Relaxed structures from a DFT study of these cases:
- a 2-atom Al cluster on Mo(110)
- a single Al adatom on Mo(110)
- a 3-atom Al cluster on Mo(110)
- a 4-atom Al cluster on Mo(110)
- a 5-atom Al cluster on Mo(110)
- a 6-atom Al cluster on Mo(110)

They can include metastable forms and reference structures, such as a clean host or a free molecule. Learned potentials proposed many of the starting structures, and made any amorphous part.

A slab (Al5Mo96), relaxed in r2SCAN+rVV10 with the first 48 atoms held:
101
Lattice="10.8887 -7.6995 0 7.2591 10.266 0 0 0 25.2" pbc="T T F"
Mo 7.259 -5.133 2
Mo 9.981 -5.133 2
Mo 3.63 -2.566 2
Mo 6.352 -2.566 2
Mo 9.074 -2.566 2
Mo 11.796 -2.566 2
Mo 0 0 2
Mo 2.722 0 2
Mo 5.444 0 2
Mo 8.166 0 2
Mo 10.889 0 2
Mo 13.611 0 2
Mo 1.815 2.566 2
Mo 4.537 2.566 2
Mo 7.259 2.566 2
Mo 9.981 2.566 2
Mo 12.704 2.566 2
Mo 15.426 2.566 2
Mo 3.63 5.133 2
Mo 6.352 5.133 2
Mo 9.074 5.133 2
Mo 11.796 5.133 2
Mo 5.444 7.7 2
Mo 8.166 7.7 2
Mo 9.074 -6.416 4.223
Mo 5.444 -3.85 4.223
Mo 8.166 -3.85 4.223
Mo 10.889 -3.85 4.223
Mo 1.815 -1.283 4.223
Mo 4.537 -1.283 4.223
Mo 7.259 -1.283 4.223
Mo 9.981 -1.283 4.223
Mo 12.704 -1.283 4.223
Mo 0.907 1.283 4.223
Mo 3.63 1.283 4.223
Mo 6.352 1.283 4.223
Mo 9.074 1.283 4.223
Mo 11.796 1.283 4.223
Mo 14.518 1.283 4.223
Mo 2.722 3.85 4.223
Mo 5.444 3.85 4.223
Mo 8.166 3.85 4.223
Mo 10.889 3.85 4.223
Mo 13.611 3.85 4.223
Mo 4.537 6.416 4.223
Mo 7.259 6.416 4.223
Mo 9.981 6.416 4.223
Mo 6.352 8.983 4.223
Mo 6.342 -2.58 6.431
Mo 0.004 0.005 6.448
Mo 5.432 -0.007 6.433
Mo 8.181 0.003 6.418
Mo 10.896 0.015 6.449
Mo 7.268 2.581 6.426
Mo 9.99 2.586 6.442
Mo 11.782 5.116 6.434
Mo 14.511 5.12 6.443
Mo 9.078 5.152 6.437
Mo 5.442 7.697 6.444
Mo 10.879 7.695 6.449
Mo 9.976 -5.129 6.47
Mo 9.082 -2.57 6.453
Mo 11.794 -2.565 6.475
Mo 2.727 -0.002 6.476
Mo 13.613 -0.008 6.457
Mo 1.814 2.567 6.47
Mo 4.526 2.567 6.454
Mo 12.709 2.561 6.456
Mo 15.432 2.567 6.454
Mo 3.636 5.123 6.453
Mo 6.345 5.131 6.463
Mo 8.165 7.705 6.453
Mo 7.288 -1.254 8.524
Mo 6.339 1.268 8.535
Mo 11.791 -6.419 8.59
Mo 12.722 -1.291 8.593
Mo 11.834 1.27 8.593
Mo 14.531 1.282 8.592
Mo 17.236 1.28 8.583
Mo 9.121 1.355 8.622
Mo 2.739 3.823 8.594
Mo 13.629 3.834 8.591
Mo 16.343 3.838 8.59
Mo 8.16 3.885 8.614
Mo 10.9 3.852 8.567
Mo 4.543 6.41 8.58
Mo 7.243 6.431 8.597
Mo 9.954 6.422 8.582
Mo 12.667 6.381 8.57
Mo 9.056 8.986 8.603
Mo 8.11 -3.891 8.672
Mo 10.869 -3.836 8.664
Mo 4.519 -1.34 8.693
Mo 10.013 -1.212 8.669
Mo 3.622 1.253 8.658
Mo 5.453 3.855 8.655
Al 6.399 -2.566 10.626
Al 7.391 2.391 10.635
Al 9.131 -2.621 10.701
Al 8.33 -0.089 10.717
Al 5.607 0.021 10.694

A slab (Al5Mo96), relaxed in r2SCAN+rVV10 with the first 48 atoms held:
101
Lattice="10.8887 -7.6995 0 7.2591 10.266 0 0 0 25.2" pbc="T T F"
Mo 7.259 -5.133 2
Mo 9.981 -5.133 2
Mo 3.63 -2.566 2
Mo 6.352 -2.566 2
Mo 9.074 -2.566 2
Mo 11.796 -2.566 2
Mo 0 0 2
Mo 2.722 0 2
Mo 5.444 0 2
Mo 8.166 0 2
Mo 10.889 0 2
Mo 13.611 0 2
Mo 1.815 2.566 2
Mo 4.537 2.566 2
Mo 7.259 2.566 2
Mo 9.981 2.566 2
Mo 12.704 2.566 2
Mo 15.426 2.566 2
Mo 3.63 5.133 2
Mo 6.352 5.133 2
Mo 9.074 5.133 2
Mo 11.796 5.133 2
Mo 5.444 7.7 2
Mo 8.166 7.7 2
Mo 9.074 -6.416 4.223
Mo 5.444 -3.85 4.223
Mo 8.166 -3.85 4.223
Mo 10.889 -3.85 4.223
Mo 1.815 -1.283 4.223
Mo 4.537 -1.283 4.223
Mo 7.259 -1.283 4.223
Mo 9.981 -1.283 4.223
Mo 12.704 -1.283 4.223
Mo 0.907 1.283 4.223
Mo 3.63 1.283 4.223
Mo 6.352 1.283 4.223
Mo 9.074 1.283 4.223
Mo 11.796 1.283 4.223
Mo 14.518 1.283 4.223
Mo 2.722 3.85 4.223
Mo 5.444 3.85 4.223
Mo 8.166 3.85 4.223
Mo 10.889 3.85 4.223
Mo 13.611 3.85 4.223
Mo 4.537 6.416 4.223
Mo 7.259 6.416 4.223
Mo 9.981 6.416 4.223
Mo 6.352 8.983 4.223
Mo 11.8 -2.551 6.439
Mo 10.883 0 6.45
Mo 1.817 2.57 6.429
Mo 4.55 2.576 6.439
Mo 7.261 2.561 6.45
Mo 12.702 2.572 6.45
Mo 15.413 2.557 6.439
Mo 9.08 5.133 6.45
Mo 3.643 5.152 6.409
Mo 5.431 7.68 6.409
Mo 8.162 7.684 6.439
Mo 7.257 10.263 6.429
Mo 7.264 -5.132 6.467
Mo 9.982 -5.134 6.467
Mo 3.629 -2.562 6.467
Mo 6.352 -2.567 6.486
Mo 9.074 -2.571 6.467
Mo 2.721 0.001 6.467
Mo 5.44 -0.001 6.467
Mo 8.161 -0.008 6.452
Mo 13.6 0.008 6.454
Mo 9.981 2.567 6.451
Mo 6.363 5.125 6.454
Mo 11.801 5.141 6.452
Mo 2.779 3.931 8.528
Mo 4.537 6.416 8.543
Mo 6.294 8.902 8.528
Mo 5.451 -3.84 8.594
Mo 10.932 -3.795 8.639
Mo 7.252 -1.293 8.594
Mo 9.968 -1.275 8.601
Mo 12.679 -1.268 8.591
Mo 3.667 1.342 8.639
Mo 6.364 1.273 8.601
Mo 9.073 1.282 8.58
Mo 11.788 1.289 8.592
Mo 14.496 1.301 8.591
Mo 5.467 3.832 8.591
Mo 8.175 3.844 8.592
Mo 16.296 3.791 8.639
Mo 10.889 3.851 8.58
Mo 13.599 3.86 8.6
Mo 7.284 6.401 8.591
Mo 9.995 6.408 8.601
Mo 9.031 8.928 8.639
Mo 8.221 -3.888 8.707
Mo 4.483 -1.245 8.707
Mo 0.907 1.283 8.654
Al 1.987 2.81 10.641
Al 7.087 10.022 10.641
Al 10.092 -5.212 10.716
Al 2.611 0.079 10.716
Al 0.907 1.283 12.39

A slab (Al5Mo96), relaxed in RPBE with the first 48 atoms held:
101
Lattice="10.9981 -7.7769 0 7.3321 10.3691 0 0 0 25.4533" pbc="T T F"
Mo 7.332 -5.185 2.02
Mo 10.081 -5.185 2.02
Mo 3.667 -2.592 2.02
Mo 6.416 -2.592 2.02
Mo 9.165 -2.592 2.02
Mo 11.915 -2.592 2.02
Mo 0 0 2.02
Mo 2.749 0 2.02
Mo 5.499 0 2.02
Mo 8.248 0 2.02
Mo 10.998 0 2.02
Mo 13.748 0 2.02
Mo 1.833 2.592 2.02
Mo 4.583 2.592 2.02
Mo 7.332 2.592 2.02
Mo 10.081 2.592 2.02
Mo 12.832 2.592 2.02
Mo 15.581 2.592 2.02
Mo 3.667 5.185 2.02
Mo 6.416 5.185 2.02
Mo 9.165 5.185 2.02
Mo 11.915 5.185 2.02
Mo 5.499 7.777 2.02
Mo 8.248 7.777 2.02
Mo 9.165 -6.481 4.265
Mo 5.499 -3.889 4.265
Mo 8.248 -3.889 4.265
Mo 10.998 -3.889 4.265
Mo 1.833 -1.296 4.265
Mo 4.583 -1.296 4.265
Mo 7.332 -1.296 4.265
Mo 10.081 -1.296 4.265
Mo 12.832 -1.296 4.265
Mo 0.916 1.296 4.265
Mo 3.667 1.296 4.265
Mo 6.416 1.296 4.265
Mo 9.165 1.296 4.265
Mo 11.915 1.296 4.265
Mo 14.664 1.296 4.265
Mo 2.749 3.889 4.265
Mo 5.499 3.889 4.265
Mo 8.248 3.889 4.265
Mo 10.998 3.889 4.265
Mo 13.748 3.889 4.265
Mo 4.583 6.48 4.265
Mo 7.332 6.48 4.265
Mo 10.081 6.48 4.265
Mo 6.416 9.073 4.265
Mo 11 -7.77 6.519
Mo 10.072 -5.179 6.538
Mo 6.406 -2.605 6.492
Mo 9.171 -2.593 6.519
Mo 11.909 -2.59 6.541
Mo 2.756 -0.005 6.546
Mo 5.488 -0.012 6.498
Mo 8.264 0.003 6.479
Mo 11.002 0.017 6.515
Mo 13.75 -0.008 6.526
Mo 1.833 2.593 6.541
Mo 4.572 2.591 6.521
Mo 7.342 2.605 6.49
Mo 10.091 2.615 6.505
Mo 12.837 2.586 6.523
Mo 15.587 2.592 6.519
Mo 3.673 5.172 6.526
Mo 6.411 5.183 6.529
Mo 9.169 5.206 6.502
Mo 11.901 5.166 6.497
Mo 14.657 5.172 6.507
Mo 5.498 7.773 6.511
Mo 8.247 7.783 6.518
Mo 10.991 7.771 6.515
Mo 7.365 -1.264 8.613
Mo 6.406 1.279 8.612
Mo 11.007 3.89 8.642
Mo 11.907 -6.478 8.667
Mo 10.97 -3.871 8.746
Mo 12.844 -1.298 8.674
Mo 10.109 -1.225 8.745
Mo 3.67 1.265 8.741
Mo 11.945 1.282 8.671
Mo 14.678 1.293 8.669
Mo 9.206 1.365 8.707
Mo 2.765 3.862 8.671
Mo 5.514 3.885 8.742
Mo 8.239 3.913 8.697
Mo 13.767 3.876 8.667
Mo 16.501 3.88 8.673
Mo 4.589 6.469 8.661
Mo 7.313 6.488 8.675
Mo 10.056 6.486 8.658
Mo 12.8 6.45 8.654
Mo 6.414 9.072 8.661
Mo 9.155 9.074 8.679
Mo 8.188 -3.923 8.753
Mo 4.575 -1.352 8.775
Al 6.468 -2.603 10.742
Al 9.259 -2.673 10.821
Al 8.463 -0.102 10.845
Al 5.674 0.027 10.812
Al 7.468 2.406 10.757

A slab (Al5Mo96), relaxed in PBEsol with the first 48 atoms held:
101
Lattice="10.8412 -7.6659 0 7.2275 10.2212 0 0 0 25.0901" pbc="T T F"
Mo 7.227 -5.111 1.991
Mo 9.938 -5.111 1.991
Mo 3.614 -2.555 1.991
Mo 6.324 -2.555 1.991
Mo 9.034 -2.555 1.991
Mo 11.745 -2.555 1.991
Mo 0 0 1.991
Mo 2.71 0 1.991
Mo 5.42 0 1.991
Mo 8.13 0 1.991
Mo 10.841 0 1.991
Mo 13.552 0 1.991
Mo 1.807 2.555 1.991
Mo 4.517 2.555 1.991
Mo 7.227 2.555 1.991
Mo 9.937 2.555 1.991
Mo 12.649 2.555 1.991
Mo 15.359 2.555 1.991
Mo 3.614 5.111 1.991
Mo 6.324 5.111 1.991
Mo 9.035 5.111 1.991
Mo 11.745 5.111 1.991
Mo 5.42 7.666 1.991
Mo 8.13 7.666 1.991
Mo 9.034 -6.388 4.205
Mo 5.42 -3.833 4.205
Mo 8.13 -3.833 4.205
Mo 10.841 -3.833 4.205
Mo 1.807 -1.277 4.205
Mo 4.517 -1.277 4.205
Mo 7.227 -1.278 4.205
Mo 9.938 -1.278 4.205
Mo 12.649 -1.277 4.205
Mo 0.903 1.277 4.205
Mo 3.614 1.277 4.205
Mo 6.324 1.277 4.205
Mo 9.034 1.277 4.205
Mo 11.745 1.277 4.205
Mo 14.455 1.277 4.205
Mo 2.71 3.833 4.205
Mo 5.42 3.833 4.205
Mo 8.13 3.833 4.205
Mo 10.841 3.833 4.205
Mo 13.552 3.833 4.205
Mo 4.517 6.388 4.205
Mo 7.227 6.388 4.205
Mo 9.938 6.388 4.205
Mo 6.324 8.944 4.205
Mo 9.932 -5.106 6.44
Mo 6.316 -2.567 6.397
Mo 9.041 -2.557 6.424
Mo 11.742 -2.555 6.443
Mo 0.003 0.006 6.419
Mo 2.715 -0.001 6.446
Mo 5.41 -0.01 6.404
Mo 8.146 0.003 6.388
Mo 10.846 0.014 6.42
Mo 13.552 -0.009 6.427
Mo 12.654 2.549 6.427
Mo 1.807 2.556 6.439
Mo 4.506 2.555 6.426
Mo 7.236 2.567 6.393
Mo 9.947 2.575 6.41
Mo 15.365 2.557 6.422
Mo 3.619 5.099 6.425
Mo 6.316 5.109 6.431
Mo 9.037 5.131 6.406
Mo 11.732 5.093 6.402
Mo 14.45 5.1 6.412
Mo 5.418 7.663 6.413
Mo 8.129 7.672 6.422
Mo 10.833 7.663 6.419
Mo 11.741 -6.388 8.546
Mo 7.258 -1.251 8.488
Mo 6.313 1.266 8.488
Mo 14.466 1.275 8.545
Mo 2.726 3.808 8.55
Mo 10.852 3.835 8.525
Mo 13.57 3.817 8.546
Mo 4.522 6.38 8.54
Mo 9.911 6.394 8.539
Mo 12.611 6.351 8.525
Mo 6.322 8.943 8.538
Mo 8.075 -3.874 8.621
Mo 10.821 -3.82 8.616
Mo 4.501 -1.332 8.642
Mo 12.664 -1.283 8.553
Mo 9.972 -1.211 8.618
Mo 3.611 1.249 8.617
Mo 9.078 1.348 8.578
Mo 11.778 1.265 8.552
Mo 5.432 3.835 8.617
Mo 16.269 3.821 8.552
Mo 8.125 3.869 8.561
Mo 7.209 6.401 8.552
Mo 9.02 8.946 8.559
Al 6.369 -2.572 10.584
Al 5.566 0.033 10.65
Al 7.354 2.399 10.593
Al 9.134 -2.645 10.657
Al 8.326 -0.095 10.678

A slab (Al5Mo96), relaxed in RPBE with the first 48 atoms held:
101
Lattice="10.9981 -7.7769 0 7.3321 10.3691 0 0 0 25.4533" pbc="T T F"
Mo 7.332 -5.185 2.02
Mo 10.081 -5.185 2.02
Mo 3.667 -2.592 2.02
Mo 6.416 -2.592 2.02
Mo 9.165 -2.592 2.02
Mo 11.915 -2.592 2.02
Mo 0 0 2.02
Mo 2.749 0 2.02
Mo 5.499 0 2.02
Mo 8.248 0 2.02
Mo 10.998 0 2.02
Mo 13.748 0 2.02
Mo 1.833 2.592 2.02
Mo 4.583 2.592 2.02
Mo 7.332 2.592 2.02
Mo 10.081 2.592 2.02
Mo 12.832 2.592 2.02
Mo 15.581 2.592 2.02
Mo 3.667 5.185 2.02
Mo 6.416 5.185 2.02
Mo 9.165 5.185 2.02
Mo 11.915 5.185 2.02
Mo 5.499 7.777 2.02
Mo 8.248 7.777 2.02
Mo 9.165 -6.481 4.265
Mo 5.499 -3.889 4.265
Mo 8.248 -3.889 4.265
Mo 10.998 -3.889 4.265
Mo 1.833 -1.296 4.265
Mo 4.583 -1.296 4.265
Mo 7.332 -1.296 4.265
Mo 10.081 -1.296 4.265
Mo 12.832 -1.296 4.265
Mo 0.916 1.296 4.265
Mo 3.667 1.296 4.265
Mo 6.416 1.296 4.265
Mo 9.165 1.296 4.265
Mo 11.915 1.296 4.265
Mo 14.664 1.296 4.265
Mo 2.749 3.889 4.265
Mo 5.499 3.889 4.265
Mo 8.248 3.889 4.265
Mo 10.998 3.889 4.265
Mo 13.748 3.889 4.265
Mo 4.583 6.48 4.265
Mo 7.332 6.48 4.265
Mo 10.081 6.48 4.265
Mo 6.416 9.073 4.265
Mo 7.339 -5.184 6.534
Mo 10.084 -5.186 6.533
Mo 3.664 -2.586 6.534
Mo 9.167 -2.599 6.534
Mo 11.921 -2.578 6.504
Mo 2.747 0.002 6.533
Mo 5.492 -0.001 6.535
Mo 8.242 -0.009 6.518
Mo 10.991 -0.001 6.515
Mo 13.736 0.008 6.52
Mo 1.835 2.596 6.493
Mo 4.594 2.603 6.504
Mo 7.333 2.586 6.515
Mo 10.082 2.592 6.516
Mo 12.83 2.599 6.515
Mo 15.569 2.582 6.504
Mo 3.68 5.204 6.473
Mo 6.428 5.176 6.52
Mo 9.172 5.186 6.515
Mo 11.921 5.194 6.517
Mo 5.486 7.758 6.473
Mo 8.243 7.762 6.504
Mo 7.33 10.366 6.493
Mo 6.415 -2.592 6.552
Mo 2.805 3.967 8.611
Mo 4.582 6.481 8.617
Mo 6.36 8.995 8.611
Mo 5.506 -3.879 8.672
Mo 11.043 -3.838 8.721
Mo 7.325 -1.306 8.672
Mo 10.071 -1.29 8.678
Mo 12.807 -1.281 8.667
Mo 0.916 1.296 8.739
Mo 6.425 1.288 8.678
Mo 9.165 1.295 8.657
Mo 11.906 1.302 8.67
Mo 14.642 1.314 8.667
Mo 3.699 1.355 8.721
Mo 16.464 3.829 8.721
Mo 5.521 3.871 8.667
Mo 8.257 3.882 8.67
Mo 10.998 3.889 8.657
Mo 13.738 3.897 8.678
Mo 7.356 6.466 8.667
Mo 10.093 6.474 8.678
Mo 9.12 9.022 8.721
Mo 8.304 -3.928 8.785
Mo 4.527 -1.257 8.785
Al 10.185 -5.258 10.828
Al 2.646 0.073 10.829
Al 2.008 2.84 10.756
Al 7.157 10.121 10.756
Al 0.916 1.296 12.545

A slab (Al5Mo96), relaxed in PBEsol with the first 48 atoms held:
101
Lattice="10.8412 -7.6659 0 7.2275 10.2212 0 0 0 25.0901" pbc="T T F"
Mo 7.227 -5.111 1.991
Mo 9.938 -5.111 1.991
Mo 3.614 -2.555 1.991
Mo 6.324 -2.555 1.991
Mo 9.034 -2.555 1.991
Mo 11.745 -2.555 1.991
Mo 0 0 1.991
Mo 2.71 0 1.991
Mo 5.42 0 1.991
Mo 8.13 0 1.991
Mo 10.841 0 1.991
Mo 13.552 0 1.991
Mo 1.807 2.555 1.991
Mo 4.517 2.555 1.991
Mo 7.227 2.555 1.991
Mo 9.937 2.555 1.991
Mo 12.649 2.555 1.991
Mo 15.359 2.555 1.991
Mo 3.614 5.111 1.991
Mo 6.324 5.111 1.991
Mo 9.035 5.111 1.991
Mo 11.745 5.111 1.991
Mo 5.42 7.666 1.991
Mo 8.13 7.666 1.991
Mo 9.034 -6.388 4.205
Mo 5.42 -3.833 4.205
Mo 8.13 -3.833 4.205
Mo 10.841 -3.833 4.205
Mo 1.807 -1.277 4.205
Mo 4.517 -1.277 4.205
Mo 7.227 -1.278 4.205
Mo 9.938 -1.278 4.205
Mo 12.649 -1.277 4.205
Mo 0.903 1.277 4.205
Mo 3.614 1.277 4.205
Mo 6.324 1.277 4.205
Mo 9.034 1.277 4.205
Mo 11.745 1.277 4.205
Mo 14.455 1.277 4.205
Mo 2.71 3.833 4.205
Mo 5.42 3.833 4.205
Mo 8.13 3.833 4.205
Mo 10.841 3.833 4.205
Mo 13.552 3.833 4.205
Mo 4.517 6.388 4.205
Mo 7.227 6.388 4.205
Mo 9.938 6.388 4.205
Mo 6.324 8.944 4.205
Mo 7.233 -5.108 6.437
Mo 9.94 -5.112 6.436
Mo 9.034 -2.562 6.437
Mo 3.614 -2.549 6.437
Mo 11.749 -2.542 6.408
Mo 2.708 0.002 6.436
Mo 5.415 -0.002 6.437
Mo 8.125 -0.009 6.419
Mo 10.834 -0.002 6.418
Mo 13.54 0.008 6.424
Mo 7.228 2.548 6.418
Mo 15.347 2.547 6.408
Mo 1.809 2.558 6.397
Mo 4.529 2.564 6.408
Mo 9.938 2.555 6.419
Mo 12.648 2.563 6.418
Mo 3.626 5.128 6.377
Mo 6.335 5.103 6.424
Mo 9.041 5.113 6.418
Mo 11.751 5.119 6.419
Mo 5.408 7.648 6.377
Mo 8.127 7.652 6.408
Mo 7.226 10.219 6.397
Mo 6.324 -2.555 6.452
Mo 5.427 -3.824 8.548
Mo 7.221 -1.287 8.548
Mo 12.623 -1.261 8.547
Mo 9.033 1.276 8.534
Mo 11.737 1.283 8.546
Mo 14.431 1.296 8.547
Mo 5.445 3.815 8.547
Mo 8.139 3.828 8.546
Mo 10.842 3.834 8.534
Mo 2.768 3.914 8.484
Mo 4.517 6.388 8.495
Mo 7.252 6.372 8.547
Mo 6.267 8.863 8.484
Mo 10.882 -3.779 8.593
Mo 9.926 -1.269 8.558
Mo 0.903 1.278 8.612
Mo 3.651 1.334 8.593
Mo 6.336 1.269 8.558
Mo 13.54 3.841 8.558
Mo 16.225 3.777 8.593
Mo 9.95 6.38 8.558
Mo 8.993 8.89 8.593
Mo 8.181 -3.868 8.656
Mo 4.467 -1.242 8.656
Al 1.982 2.803 10.601
Al 7.052 9.974 10.601
Al 10.031 -5.176 10.673
Al 2.617 0.066 10.673
Al 0.903 1.278 12.37

A slab (Al6Mo96), relaxed in r2SCAN+rVV10 with the first 48 atoms held:
102
Lattice="10.8887 -7.6995 0 7.2591 10.266 0 0 0 25.2" pbc="T T F"
Mo 7.259 -5.133 2
Mo 9.981 -5.133 2
Mo 3.63 -2.566 2
Mo 6.352 -2.566 2
Mo 9.074 -2.566 2
Mo 11.796 -2.566 2
Mo 0 0 2
Mo 2.722 0 2
Mo 5.444 0 2
Mo 8.166 0 2
Mo 10.889 0 2
Mo 13.611 0 2
Mo 1.815 2.566 2
Mo 4.537 2.566 2
Mo 7.259 2.566 2
Mo 9.981 2.566 2
Mo 12.704 2.566 2
Mo 15.426 2.566 2
Mo 3.63 5.133 2
Mo 6.352 5.133 2
Mo 9.074 5.133 2
Mo 11.796 5.133 2
Mo 5.444 7.7 2
Mo 8.166 7.7 2
Mo 9.074 -6.416 4.223
Mo 5.444 -3.85 4.223
Mo 8.166 -3.85 4.223
Mo 10.889 -3.85 4.223
Mo 1.815 -1.283 4.223
Mo 4.537 -1.283 4.223
Mo 7.259 -1.283 4.223
Mo 9.981 -1.283 4.223
Mo 12.704 -1.283 4.223
Mo 0.907 1.283 4.223
Mo 3.63 1.283 4.223
Mo 6.352 1.283 4.223
Mo 9.074 1.283 4.223
Mo 11.796 1.283 4.223
Mo 14.518 1.283 4.223
Mo 2.722 3.85 4.223
Mo 5.444 3.85 4.223
Mo 8.166 3.85 4.223
Mo 10.889 3.85 4.223
Mo 13.611 3.85 4.223
Mo 4.537 6.416 4.223
Mo 7.259 6.416 4.223
Mo 9.981 6.416 4.223
Mo 6.352 8.983 4.223
Mo 10.889 -7.681 6.424
Mo 12.711 -5.118 6.44
Mo 14.501 -2.584 6.428
Mo 2.737 0.009 6.424
Mo 5.455 0.007 6.442
Mo 13.6 -0.007 6.442
Mo 16.318 -0.009 6.425
Mo 4.554 2.584 6.428
Mo 6.344 5.118 6.44
Mo 8.166 7.681 6.424
Mo 9.994 -5.127 6.453
Mo 6.34 -2.562 6.472
Mo 9.066 -2.571 6.455
Mo 11.786 -2.565 6.454
Mo 8.167 -0.007 6.453
Mo 10.888 0.007 6.453
Mo 7.269 2.565 6.454
Mo 9.989 2.57 6.455
Mo 12.716 2.562 6.472
Mo 15.423 2.575 6.457
Mo 9.061 5.127 6.453
Mo 11.799 5.133 6.49
Mo 14.515 5.133 6.49
Mo 10.892 7.691 6.457
Mo 6.378 9.003 8.525
Mo 9.048 8.962 8.525
Mo 8.154 -3.832 8.594
Mo 10.879 -3.827 8.594
Mo 13.598 -3.829 8.569
Mo 7.268 -1.288 8.59
Mo 9.981 -1.274 8.59
Mo 12.683 -1.273 8.591
Mo 15.393 -1.323 8.57
Mo 0.977 1.336 8.647
Mo 3.663 1.323 8.57
Mo 6.372 1.273 8.59
Mo 9.074 1.273 8.59
Mo 11.787 1.288 8.59
Mo 5.457 3.83 8.569
Mo 8.177 3.826 8.594
Mo 10.901 3.833 8.594
Mo 7.189 6.363 8.647
Mo 9.151 -6.366 8.68
Mo 4.55 -1.206 8.68
Mo 14.505 1.207 8.68
Mo 13.644 3.835 8.676
Mo 9.904 6.365 8.679
Mo 12.67 6.432 8.677
Al 2.683 -0.002 10.638
Al 5.483 7.702 10.638
Al 3.636 -2.567 10.708
Al 15.42 2.566 10.708
Al 18.104 2.581 10.708
Al 8.21 7.686 10.707

A slab (Al6Mo96), relaxed in r2SCAN+rVV10 with the first 48 atoms held:
102
Lattice="10.8887 -7.6995 0 7.2591 10.266 0 0 0 25.2" pbc="T T F"
Mo 7.259 -5.133 2
Mo 9.981 -5.133 2
Mo 3.63 -2.566 2
Mo 6.352 -2.566 2
Mo 9.074 -2.566 2
Mo 11.796 -2.566 2
Mo 0 0 2
Mo 2.722 0 2
Mo 5.444 0 2
Mo 8.166 0 2
Mo 10.889 0 2
Mo 13.611 0 2
Mo 1.815 2.566 2
Mo 4.537 2.566 2
Mo 7.259 2.566 2
Mo 9.981 2.566 2
Mo 12.704 2.566 2
Mo 15.426 2.566 2
Mo 3.63 5.133 2
Mo 6.352 5.133 2
Mo 9.074 5.133 2
Mo 11.796 5.133 2
Mo 5.444 7.7 2
Mo 8.166 7.7 2
Mo 9.074 -6.416 4.223
Mo 5.444 -3.85 4.223
Mo 8.166 -3.85 4.223
Mo 10.889 -3.85 4.223
Mo 1.815 -1.283 4.223
Mo 4.537 -1.283 4.223
Mo 7.259 -1.283 4.223
Mo 9.981 -1.283 4.223
Mo 12.704 -1.283 4.223
Mo 0.907 1.283 4.223
Mo 3.63 1.283 4.223
Mo 6.352 1.283 4.223
Mo 9.074 1.283 4.223
Mo 11.796 1.283 4.223
Mo 14.518 1.283 4.223
Mo 2.722 3.85 4.223
Mo 5.444 3.85 4.223
Mo 8.166 3.85 4.223
Mo 10.889 3.85 4.223
Mo 13.611 3.85 4.223
Mo 4.537 6.416 4.223
Mo 7.259 6.416 4.223
Mo 9.981 6.416 4.223
Mo 6.352 8.983 4.223
Mo 3.64 -2.56 6.444
Mo 9.075 -2.563 6.448
Mo 14.501 -2.567 6.42
Mo 2.727 0.006 6.413
Mo 16.339 0.02 6.431
Mo 4.52 2.556 6.428
Mo 7.26 2.551 6.434
Mo 6.352 5.129 6.405
Mo 14.514 5.128 6.447
Mo 8.174 7.708 6.436
Mo 10.89 -7.687 6.457
Mo 9.974 -5.132 6.456
Mo 12.69 -5.142 6.452
Mo 6.357 -2.571 6.452
Mo 11.797 -2.566 6.469
Mo 5.453 -0.003 6.467
Mo 8.166 0.003 6.464
Mo 10.897 -0.003 6.456
Mo 13.608 0.008 6.462
Mo 9.984 2.565 6.469
Mo 12.702 2.567 6.468
Mo 15.429 2.562 6.478
Mo 9.084 5.126 6.453
Mo 11.79 5.136 6.474
Mo 5.446 3.847 8.51
Mo 7.245 6.374 8.532
Mo 9.058 -6.396 8.601
Mo 11.774 -6.394 8.595
Mo 5.465 -3.853 8.595
Mo 8.165 -3.848 8.591
Mo 10.857 -3.836 8.598
Mo 4.572 -1.298 8.595
Mo 7.262 -1.29 8.595
Mo 9.988 -1.286 8.585
Mo 1.844 -1.228 8.559
Mo 3.612 1.246 8.592
Mo 9.068 1.275 8.598
Mo 11.822 1.274 8.591
Mo 8.146 3.802 8.639
Mo 13.607 3.854 8.588
Mo 4.538 6.414 8.559
Mo 13.58 -3.878 8.676
Mo 12.693 -1.296 8.652
Mo 6.347 1.265 8.656
Mo 14.533 1.287 8.659
Mo 10.88 3.861 8.67
Mo 10.004 6.485 8.685
Mo 6.4 9.009 8.699
Al 4.474 2.654 10.608
Al 8.192 7.684 10.612
Al 6.437 4.927 10.708
Al 9.096 5.101 10.705
Al 3.731 5.191 10.718
Al 5.495 7.526 10.701
